Relaxed crystal structures

Ag2Mg2TeO6 (C2/m), relaxed in r2SCAN+rVV10:
{"group": "C2/m", "cell": {"a": 5.269, "b": 9.155, "c": 6.241, "beta": 97.32}, "sites": [["Ag", "4g", 0, 0.1637, 0], ["Mg", "4h", 0, 0.3369, 0.5], ["Te", "2c", 0, 0, 0.5], ["O", "4i", 0.3296, 0, 0.6619], ["O", "8j", 0.1288, 0.1583, 0.3327]]}

Ag2MgSiO4 (I-4), relaxed in r2SCAN+rVV10:
{"group": "I-4", "cell": {"a": 4.946, "c": 8.371}, "sites": [["Ag", "2a", 0, 0, 0], ["Ag", "2c", 0, 0.5, 0.25], ["Mg", "2b", 0, 0, 0.5], ["Si", "2d", 0, 0.5, 0.75], ["O", "8g", 0.1507, 0.2758, 0.6375]]}

AgMgF3 (R-3c), relaxed in r2SCAN+rVV10:
{"group": "R-3c", "cell": {"a": 5.505, "c": 13.418}, "sites": [["Ag", "6a", 0, 0, 0.25], ["Mg", "6b", 0, 0, 0], ["F", "18e", 0.4392, 0, 0.25]]}
